Relaxed surfaces of Sc3CuO (R-3c)

Miller indices refer to the conventional cell with roughly a = 6.1 Å, c = 14.8 Å. A slab's termination, or an adsorbate's site, needn't be the most stable one. Unless it was free, the lattice is the bulk crystal's, which may come from another functional.

A (10-14) slab (8 Cu, 8 O and 24 Sc atoms), relaxed in r2SCAN+rVV10:
40
Lattice="6.0766 0 0 0 8.5816 0 0 0 26.5228" pbc="T T F"
Sc 3.847 4.088 7.704
Sc 2.23 8.379 7.704
Sc 0.303 2.076 8.701
O 5.851 4.193 8.705
Sc 5.774 6.366 8.701
O 0.226 8.484 8.705
Cu 2.94 2.085 8.925
Cu 3.137 6.376 8.925
Sc 4.377 0.179 9.916
Sc 1.7 4.469 9.916
Sc 4.762 3.918 10.534
Sc 1.315 8.208 10.534
Cu 0.033 2.086 11.692
Sc 2.603 2.065 11.745
Sc 3.474 6.356 11.745
Cu 6.044 6.377 11.692
O 2.98 4.223 11.774
O 3.096 8.514 11.774
Sc 4.89 0.244 12.955
Sc 1.187 4.534 12.955
Sc 4.225 3.915 13.567
Sc 1.852 8.206 13.567
O 6.019 4.227 14.749
O 0.058 8.518 14.749
Sc 0.436 2.093 14.778
Cu 3.005 2.073 14.83
Cu 3.071 6.364 14.83
Sc 5.641 6.384 14.778
Sc 4.353 0.241 15.989
Sc 1.723 4.532 15.989
Sc 4.738 3.98 16.607
Sc 1.339 8.271 16.607
Cu 0.099 2.073 17.598
Cu 5.978 6.364 17.598
Sc 2.736 2.083 17.822
O 2.812 4.257 17.818
Sc 3.341 6.374 17.822
O 3.264 8.548 17.818
Sc 5.268 0.071 18.819
Sc 0.808 4.362 18.819

A (11-23) slab (8 Cu, 8 O and 24 Sc atoms), relaxed in r2SCAN+rVV10 with the first 18 atoms held:
40
Lattice="6.0596 0 0 -3.0128 10.0743 0 0 0 24.6054" pbc="T T F"
Cu -2.987 10.067 10.685
Sc -1.231 5.404 10.897
Sc 0.042 9.616 10.897
Sc 1.799 4.954 11.109
O 0.034 3.655 11.332
Sc 4.329 2.356 11.555
Sc 1.299 1.906 11.767
Sc 3.072 7.768 11.767
Cu 0.042 7.318 11.979
O 3.064 0.906 12.626
Cu 3.072 4.569 13.273
Sc 0.042 4.118 13.485
Sc 1.816 9.981 13.485
Sc -1.214 9.53 13.697
O 3.081 8.231 13.92
Sc 1.316 6.932 14.143
Sc 3.072 2.27 14.355
Sc -1.714 6.482 14.355
O 0.075 1.679 7.746
Sc 3.034 5.012 8.284
Cu -0.088 5.634 8.448
Sc 4.745 0.514 8.522
Sc 1.698 0.833 8.456
O 0.008 9.182 8.763
Sc -1.691 7.84 8.955
Sc 0.012 3.225 9.051
Sc 1.336 7.508 9.223
Cu 3.025 2.755 9.478
O 3.061 6.423 10.033
Cu 0.032 1.831 14.591
O 0.054 5.462 15.226
Cu 0.076 9.148 15.794
Sc 1.777 4.385 16.035
Sc 3.129 8.642 16.169
Sc 4.804 4.041 16.316
O 3.099 2.701 16.497
Sc 1.372 1.336 16.666
Sc 4.401 0.962 16.827
Cu 3.184 6.26 16.794
Sc 0.089 6.893 16.986

A (01-12) slab (6 Cu, 6 O and 18 Sc atoms), relaxed in r2SCAN+rVV10 with the first 10 atoms held:
30
Lattice="6.0596 0 0 0 6.0766 0 0 0 25.9785" pbc="T T F"
Sc 1.299 4.309 11.741
Sc 4.329 4.806 11.741
O 0.034 0 12.092
O 3.064 3.038 12.092
Sc 1.799 1.27 12.444
Sc 4.828 1.768 12.444
Cu 3.072 0 14.238
Cu 0.042 3.038 14.238
Sc 3.072 3.536 14.238
Sc 0.042 5.579 14.238
Sc 4.326 1.236 7.558
Sc 1.296 1.802 7.558
O 0.035 0.033 7.797
O 3.065 3.006 7.797
Sc 4.855 4.291 8.032
Sc 1.825 4.823 8.032
Cu 3.06 0.003 9.906
Cu 0.031 3.035 9.906
Sc 0.065 0.45 9.954
Sc 3.095 2.588 9.954
Sc 4.425 1.367 16.055
Sc 1.395 1.671 16.055
O 0.038 0.002 16.371
O 3.068 3.036 16.371
Sc 4.72 4.412 16.686
Sc 1.691 4.702 16.686
Cu 3.16 0.091 18.153
Cu 0.13 2.947 18.153
Sc 0.001 0.353 18.563
Sc 3.031 2.685 18.563

A (11-20) slab (8 Cu, 8 O and 24 Sc atoms), relaxed in r2SCAN+rVV10 with the first 16 atoms held:
40
Lattice="6.0596 0 0 -0.034 8.5816 0 0 0 26.5554" pbc="T T F"
Sc -0.008 2.145 11.261
O 0 0 11.759
Cu 3.021 2.145 11.759
O -0.017 4.291 11.759
Cu 3.004 6.436 11.759
Sc -0.025 6.436 12.256
Sc 4.295 0.352 13.029
Sc 1.748 3.939 13.029
Sc 1.265 0.352 13.527
Sc 4.777 3.939 13.527
Sc 3.004 6.436 14.299
O 3.03 0 14.797
Cu -0.008 2.145 14.797
O 3.013 4.291 14.797
Cu -0.025 6.436 14.797
Sc 3.021 2.145 15.295
Sc 0.815 0.077 7.692
Sc 5.228 4.214 7.692
Sc 3.004 6.436 8.315
O 3.227 4.338 8.692
O 2.781 8.534 8.692
Cu -0.008 2.145 8.811
Cu -0.025 6.436 8.793
Sc 3.021 2.145 8.999
Sc 1.315 4.57 9.951
Sc 4.694 8.302 9.951
Sc 4.29 4.595 10.53
Sc 1.719 8.277 10.53
Sc 1.26 4.595 16.026
Sc 4.749 8.277 16.026
Sc 4.345 4.57 16.605
Sc 1.664 8.302 16.605
Sc -0.008 2.145 17.556
Cu 3.021 2.145 17.744
Cu 3.004 6.436 17.762
O 0.197 4.338 17.863
O 5.811 8.534 17.863
Sc -0.025 6.436 18.241
Sc 3.845 0.077 18.864
Sc 2.198 4.214 18.864

A (11-23) slab (16 Cu, 16 O and 48 Sc atoms), relaxed in r2SCAN+rVV10 with the first 38 atoms held:
80
Lattice="6.0596 0 0 0.034 20.1487 0 0 0 25.2524" pbc="T T F"
Cu 3.072 10.067 10.685
Cu 0.059 20.141 10.685
Sc 4.828 5.404 10.897
Sc 0.042 9.616 10.897
Sc 1.816 15.479 10.897
Sc 3.089 19.691 10.897
Sc 1.799 4.954 11.109
Sc 4.845 15.028 11.109
O 0.034 3.655 11.332
O 3.081 13.729 11.332
Sc 4.329 2.356 11.555
Sc 1.316 12.43 11.555
Sc 1.299 1.906 11.767
Sc 3.072 7.768 11.767
Sc 4.346 11.98 11.767
Sc 0.059 17.842 11.767
Cu 0.042 7.318 11.979
Cu 3.089 17.392 11.979
O 3.064 0.906 12.626
O 0.051 10.98 12.626
Cu 3.072 4.569 13.273
Cu 0.059 14.643 13.273
Sc 0.042 4.118 13.485
Sc 1.816 9.981 13.485
Sc 3.089 14.193 13.485
Sc 4.862 20.055 13.485
Sc 4.845 9.53 13.697
Sc 1.832 19.605 13.697
O 3.081 8.231 13.92
O 0.068 18.306 13.92
Sc 1.316 6.932 14.143
Sc 4.363 17.007 14.143
Sc 3.072 2.27 14.355
Sc 4.346 6.482 14.355
Sc 0.059 12.345 14.355
Sc 1.333 16.556 14.355
Cu 0.042 1.82 14.567
Cu 3.089 11.894 14.567
O 0.073 1.681 7.745
Sc 3.033 5.006 8.285
Sc 6.074 15.076 8.265
Cu 5.956 5.633 8.438
Sc 4.778 10.933 8.426
Sc 4.737 0.525 8.524
Sc 1.69 0.826 8.458
Cu 2.988 15.703 8.469
Sc 1.75 10.539 8.591
O 6.069 9.187 8.761
O 3.059 19.255 8.76
Sc 4.352 7.862 8.934
Sc 1.376 17.898 8.955
Sc 0.018 3.226 9.052
Sc 3.028 13.319 9.084
Sc 1.317 7.492 9.229
Sc 4.401 17.592 9.212
Cu 3.022 2.751 9.478
Cu 0.029 12.821 9.458
O 3.056 6.428 10.029
O 0.052 16.496 10.03
O 0.059 5.458 15.223
O 3.096 15.539 15.222
Cu 0.093 9.136 15.775
Cu 3.12 19.215 15.794
Sc 1.797 4.395 16.023
Sc 4.807 14.443 16.04
Sc 3.097 8.66 16.2
Sc 0.12 18.716 16.169
Sc 4.823 4.025 16.318
Sc 1.773 14.137 16.297
O 3.105 2.699 16.492
O 0.09 12.78 16.493
Sc 1.365 1.347 16.662
Sc 4.437 11.362 16.728
Sc 4.397 0.953 16.827
Cu 3.218 6.253 16.815
Sc 1.424 11.06 16.795
Cu 0.161 16.332 16.783
Sc 0.081 6.881 16.968
Sc 3.135 16.959 16.987
O 3.042 10.206 17.507

A (12-35) slab (14 Cu, 14 O and 42 Sc atoms), relaxed in r2SCAN+rVV10 with the first 27 atoms held:
70
Lattice="6.0596 0 0 -3.0128 15.7858 0 0 0 26.8748" pbc="T T F"
Sc 0.025 2.229 11.444
Cu 3.055 1.749 11.579
Sc -1.231 9.977 11.85
Sc 4.329 6.862 11.999
O 0.034 8.18 11.992
Sc 1.799 9.498 11.985
Sc 1.299 6.383 12.134
Cu 3.072 14.611 12.405
Sc 0.042 14.132 12.54
O 3.064 5.256 12.818
Sc 3.072 12.167 13.096
Cu 0.042 11.687 13.231
Sc 4.828 4.13 13.502
O 0.034 2.333 13.644
Sc 1.799 3.651 13.637
Sc 4.329 1.015 13.651
Sc 1.299 0.536 13.786
Cu 3.072 8.764 14.057
Sc 0.042 8.284 14.192
O 0.051 15.195 14.47
Sc 3.072 6.319 14.747
Cu 0.042 5.84 14.883
Sc 1.816 14.068 15.153
Sc 1.316 10.953 15.303
O 3.081 12.271 15.296
Sc -1.214 13.589 15.289
Sc -1.714 10.474 15.438
Sc -0.012 0.161 7.544
Cu 2.954 0.474 7.862
Sc 0.131 13.692 8.168
Cu 2.966 13.614 8.621
Sc 1.3 2.782 8.675
O 3.014 4.125 8.703
Sc 1.724 5.917 8.712
Sc 4.32 2.386 8.836
Sc 4.733 5.532 8.796
Sc 3.078 10.113 9.164
Cu -0.128 10.742 9.395
O -0.003 1.211 9.508
Sc -0.021 8.194 9.707
Cu 3.051 7.652 9.988
Sc -1.286 15.778 10.164
Sc 1.736 15.422 10.318
Sc -1.648 12.673 10.433
O 0.052 14.038 10.373
Sc 1.397 12.313 10.571
Cu 0.033 4.668 10.736
Sc 3.037 4.178 10.915
O 3.074 11.093 11.186
Cu 3.084 2.967 15.736
Sc 0.009 2.496 15.809
O 0.058 9.332 16.128
Sc 3.047 0.476 16.357
Cu 0.036 0.059 16.493
Sc 1.802 8.171 16.739
O 3.084 6.42 16.928
Sc 1.319 5.11 17.006
Sc -1.24 7.744 16.955
Sc 4.342 4.664 17.178
Cu 0.089 12.872 17.273
Sc 3.11 12.363 17.628
O 0.055 3.487 17.777
Cu 3.221 9.879 17.834
Sc 0.079 10.457 18.084
Sc 1.805 2.366 18.342
Sc 4.841 1.871 18.481
O 3.093 0.639 18.555
Sc 1.361 14.613 18.62
Sc -1.712 15.049 18.588
O 3.014 13.697 19.138

A (10-10) slab (12 Cu, 12 O and 36 Sc atoms), relaxed in r2SCAN+rVV10 with the first 20 atoms held:
60
Lattice="6.0766 0 0 0 14.8222 0 0 0 24.5627" pbc="T T F"
Sc 4.309 1.235 10.958
Sc 1.768 8.646 10.958
O 0 2.47 11.404
Cu 0 6.176 11.404
Sc 3.536 6.176 11.404
O 0 9.881 11.404
Cu 0 13.587 11.404
Sc 2.54 13.587 11.404
Sc 1.768 3.706 11.85
Sc 4.309 11.117 11.85
Sc 4.806 3.706 12.712
Sc 1.27 11.117 12.712
Sc 0.498 1.235 13.158
Cu 3.038 1.235 13.158
O 3.038 4.941 13.158
Cu 3.038 8.646 13.158
Sc 5.579 8.646 13.158
O 3.038 12.352 13.158
Sc 1.27 6.176 13.604
Sc 4.806 13.587 13.604
Sc 1.203 3.571 7.423
Sc 4.874 10.982 7.423
Cu 0.112 1.186 8.017
Sc 3.621 1.414 7.954
Cu 5.965 8.597 8.017
Sc 2.456 8.825 7.954
O 5.981 4.958 8.057
O 0.095 12.369 8.057
Sc 4.327 6.206 8.243
Sc 1.75 13.617 8.243
Sc 1.246 6.177 9.142
Sc 4.831 13.588 9.142
Cu 2.83 3.722 9.493
Cu 3.247 11.133 9.493
O 3.05 0.023 9.607
O 3.027 7.434 9.607
Sc 5.421 3.761 9.711
Sc 0.656 11.172 9.711
Sc 1.288 1.251 10.105
Sc 4.788 8.662 10.105
Sc 4.327 6.16 14.458
Sc 1.75 13.571 14.458
Sc 2.383 3.65 14.852
Sc 3.694 11.062 14.852
O 0.011 7.388 14.956
O 6.065 14.799 14.956
Cu 5.868 3.689 15.069
Cu 0.208 11.1 15.069
Sc 4.284 1.235 15.421
Sc 1.793 8.646 15.421
Sc 1.289 1.206 16.32
Sc 4.788 8.617 16.32
O 2.943 2.453 16.506
Cu 3.15 6.225 16.546
O 3.134 9.864 16.506
Cu 2.926 13.636 16.546
Sc 0.583 5.997 16.608
Sc 5.494 13.408 16.608
Sc 4.241 3.84 17.139
Sc 1.835 11.251 17.139

A (12-35) slab (14 Cu, 14 O and 42 Sc atoms), relaxed in r2SCAN+rVV10 with the first 24 atoms held:
70
Lattice="6.0596 0 0 -3.0128 15.7858 0 0 0 26.1912" pbc="T T F"
Sc 1.299 0.536 11.038
Cu 3.072 8.764 11.309
Sc 0.042 8.284 11.444
O 0.051 15.195 11.722
Sc 3.072 6.319 11.999
Cu 0.042 5.84 12.134
Sc 1.816 14.068 12.405
O 3.081 12.271 12.547
Sc -1.214 13.589 12.54
Sc 1.316 10.953 12.554
Sc -1.714 10.474 12.69
Cu 3.072 2.916 12.96
Sc 0.042 2.437 13.096
O 0.051 9.347 13.373
Sc 3.072 0.471 13.651
Cu -2.97 15.778 13.786
Sc 1.816 8.22 14.057
Sc 1.316 5.105 14.206
O 3.081 6.423 14.199
Sc -1.214 7.741 14.192
Sc 4.346 4.626 14.341
Cu 0.059 12.854 14.612
Sc 3.089 12.375 14.747
O 0.051 3.499 15.025
Sc 1.787 0.023 7.556
O 0.021 13.967 7.639
Sc -1.744 12.751 7.679
Sc 1.826 15.266 7.677
Sc 1.28 12.214 7.861
Sc 3.028 4.135 8.066
Cu -0.074 4.703 8.385
O 3.051 11.127 8.407
Sc -0.043 2.241 8.584
Cu 3.048 1.727 8.92
Sc -1.231 9.941 9.002
Sc 4.374 6.841 9.234
Sc 1.796 9.499 9.193
O 0.033 8.186 9.259
Sc 1.331 6.447 9.434
Cu 3.114 14.553 9.707
Sc 0.034 14.121 9.84
O 3.053 5.268 10.045
Sc 3.111 12.115 10.376
Cu 0.03 11.63 10.454
Sc 4.796 4.099 10.733
Sc 1.773 3.645 10.83
Sc 4.354 0.996 10.924
O 0.024 2.304 10.882
Sc 0.036 10.415 15.277
Cu 3.128 9.943 15.457
Sc 1.733 2.293 15.628
O 3.069 0.562 15.815
Sc 4.77 1.927 15.761
Sc -1.621 14.958 15.88
Sc 1.402 14.624 16
Cu 0.084 6.956 16.182
Sc 3.1 6.41 16.522
O 3.107 13.394 16.677
Cu 3.263 3.845 16.824
Sc 0.028 4.496 17.016
Sc 1.449 8.721 17.449
Sc -1.251 12.179 17.363
Sc -1.58 8.978 17.466
O 0.099 10.467 17.483
Sc 1.767 11.857 17.485
Cu 0.158 0.98 17.57
Sc 3.007 0.899 18.018
O 3.053 7.746 18.04
Cu 0.137 14.11 18.299
Sc 3.106 14.432 18.639

A (11-26) slab (12 Cu, 12 O and 36 Sc atoms), relaxed in r2SCAN+rVV10:
60
Lattice="8.5816 0 0 4.2788 9.6053 0 0 0 26.4005" pbc="T T F"
Sc 4.482 4.065 8.041
Cu 10.664 8.683 8.035
Sc 6.607 1.663 8.18
Sc 4.008 7.129 8.235
O 4.318 1.989 8.434
Sc 9.068 6.323 8.513
O 8.622 1.923 8.581
Sc 2.106 2.263 8.738
Sc 8.433 9.471 8.965
Cu 2.256 4.765 9.442
Cu 6.359 4.854 9.486
Sc 0.198 0.18 9.727
Sc 8.25 3.329 10.09
Sc 6.49 7.313 10.142
O 8.593 7.687 10.294
O 4.348 7.674 10.35
Sc 4.722 2.51 10.55
Sc 10.754 7.993 10.594
Sc 4.156 5.596 10.958
Cu 6.49 0.902 11.299
Cu 2.148 1.002 11.253
Sc 8.815 5.958 11.642
Sc 2.179 3.493 11.976
Sc 8.222 9.021 12.05
O 8.614 3.866 12.237
O 4.327 3.838 12.272
Sc 4.698 8.309 12.418
Sc 6.476 4.202 12.528
Sc 8.414 1.754 12.784
Cu 6.491 6.712 13.185
Cu 10.72 6.765 13.216
Sc 4.518 2.118 13.617
Sc 10.735 9.275 13.873
Sc 3.932 5.168 13.983
O 0.024 0.033 14.128
O 4.318 0.005 14.164
Sc 2.172 0.379 14.424
Sc 8.989 4.455 14.351
Sc 8.396 7.519 14.758
Cu 2.203 2.869 15.147
Cu 6.443 2.969 15.101
Sc 4.474 7.88 15.442
Sc 6.457 5.483 15.807
Sc 8.211 1.361 15.85
O 4.281 5.803 16.05
O 8.619 5.789 16.107
Sc 4.682 0.542 16.31
Sc 10.721 6.164 16.259
Sc 4.152 3.692 16.674
Cu 10.852 8.623 16.915
Cu 6.374 8.712 16.959
Sc 8.778 4.006 17.435
Sc 2.245 1.608 17.663
O 4.31 1.948 17.82
Sc 8.143 7.153 17.887
O 8.615 1.882 17.966
Sc 6.326 2.208 18.22
Sc 4.622 6.348 18.165
Cu 6.547 4.794 18.365
Sc 12.729 9.411 18.36

A (22-43) slab (16 Cu, 16 O and 48 Sc atoms), relaxed in r2SCAN+rVV10 with the first 29 atoms held:
80
Lattice="10.4858 0 0 -1.7607 10.3767 0 0 0 26.7667" pbc="T T F"
Sc 5.95 8.126 11.318
Cu 8.715 6.817 11.568
Sc 4.208 2.041 11.806
Sc 3.472 6.379 11.806
O -0.02 3.555 11.931
Sc 6.974 0.731 12.056
Sc 6.238 5.069 12.056
Cu 1.731 0.294 12.294
Sc 2.736 9.36 12.544
O 1.721 7.409 12.657
Sc 0.707 5.458 12.77
Cu 3.472 4.148 13.02
Sc 8.715 3.71 13.258
Sc 7.691 9.749 13.258
O 5.223 0.886 13.383
Sc 0.995 2.4 13.508
Sc -0.029 8.439 13.508
Cu 5.213 8.002 13.746
Sc 7.979 6.692 13.997
O 6.964 4.74 14.109
Sc 5.95 2.789 14.222
Cu 8.715 1.479 14.472
Sc 3.472 1.042 14.71
Sc 2.448 7.08 14.71
O 8.705 8.594 14.835
Sc 5.213 5.77 14.961
Sc 4.477 10.108 14.961
Cu -0.029 5.333 15.198
Sc 2.736 4.023 15.449
Sc -1.485 10.037 7.602
Sc 0.588 4.111 7.845
Sc 8.121 2.998 8.328
O 8.928 5.016 8.333
Sc -0.801 7.013 8.32
Cu 7.17 8.199 8.362
Cu 0.027 1.821 8.789
Sc 4.125 7.452 8.864
O -0.148 8.96 8.987
Sc 5.389 1.48 9.052
Sc 6.191 10.334 9.089
Sc 6.972 5.866 9.159
Cu 1.825 5.648 9.48
Sc 4.315 4.368 9.611
Sc 2.496 0.441 9.751
O 3.575 2.355 9.794
Cu 3.523 9.574 10.177
Sc 9.502 4.727 10.397
O 5.203 6.193 10.448
Sc 8.733 9.106 10.445
Sc 1.081 7.851 10.497
Sc 1.75 3.304 10.611
Cu 7.043 2.987 10.726
Sc 9.685 1.662 11.113
O 6.945 10.092 11.234
O 1.738 2.073 15.541
Sc 0.757 0.123 15.659
Cu 1.626 9.136 16.008
Sc 6.938 8.842 16.15
Sc -0.054 3.048 16.327
Sc 7.599 4.294 16.268
O 3.479 5.956 16.315
Sc -0.788 7.458 16.373
Cu 5.167 2.603 16.582
Sc 7.939 1.324 17.013
O 5.116 9.792 16.964
Sc 4.36 7.791 17.132
Cu 6.857 6.501 17.28
Sc 1.7 6.284 17.601
Sc 5.028 0.299 17.739
Sc 2.501 1.794 17.71
O 8.82 3.196 17.771
Sc 4.563 4.73 17.89
Cu 8.636 10.34 17.974
Cu 1.483 3.951 18.436
Sc 9.468 5.159 18.442
O -0.27 7.139 18.436
Sc 0.591 9.204 18.508
O 3.436 0.423 18.899
Sc 8.111 8.051 18.915
Sc 10.105 2.129 19.164

A (01-18) slab (12 Cu, 12 O and 36 Sc atoms), relaxed in r2SCAN+rVV10 with the first 24 atoms held:
60
Lattice="6.0766 0 0 0 14.8777 0 0 0 25.0994" pbc="T T F"
Sc 1.768 1.63 10.659
Sc 4.309 9.069 10.659
Sc 4.806 0.817 10.945
Sc 1.27 8.256 10.945
O 0 2.461 11.676
Cu 0 6.181 11.676
Sc 3.536 6.181 11.676
O 0 9.9 11.676
Cu 0 13.619 11.676
Sc 2.54 13.619 11.676
Sc 1.27 4.105 12.407
Sc 4.806 11.544 12.407
Sc 4.309 3.292 12.693
Sc 1.768 10.731 12.693
Sc 0.498 1.217 13.424
Cu 3.038 1.217 13.424
O 3.038 4.936 13.424
Cu 3.038 8.656 13.424
Sc 5.579 8.656 13.424
O 3.038 12.375 13.424
Sc 1.768 6.58 14.154
Sc 4.309 14.019 14.154
Sc 4.806 5.767 14.44
Sc 1.27 13.206 14.44
Sc 1.147 3.292 7.677
Sc 4.93 10.731 7.677
Sc 3.647 1.256 8.18
Sc 2.429 8.695 8.18
O 6.075 4.869 8.291
O 0.001 12.308 8.291
Cu 0.089 1.17 8.598
Cu 5.987 8.609 8.598
Sc 4.634 6.399 8.657
Sc 1.443 13.838 8.657
Sc 1.548 5.883 9.254
Sc 4.529 13.322 9.254
Sc 5.434 3.696 9.932
Cu 2.889 3.792 9.933
O 3.012 7.426 9.913
Sc 0.643 11.135 9.932
Cu 3.188 11.231 9.933
O 3.065 14.865 9.913
Cu 5.927 3.605 15.166
Sc 2.396 3.701 15.168
O 0.026 7.41 15.187
Cu 0.149 11.044 15.166
Sc 3.681 11.14 15.168
O 6.05 14.849 15.187
Sc 4.586 1.514 15.845
Sc 1.491 8.953 15.845
Sc 1.595 0.999 16.442
Sc 4.481 8.437 16.442
Cu 3.127 6.227 16.501
Cu 2.949 13.666 16.501
O 3.037 2.528 16.808
O 3.039 9.967 16.808
Sc 0.609 6.141 16.92
Sc 5.468 13.58 16.92
Sc 4.185 4.106 17.422
Sc 1.891 11.544 17.422
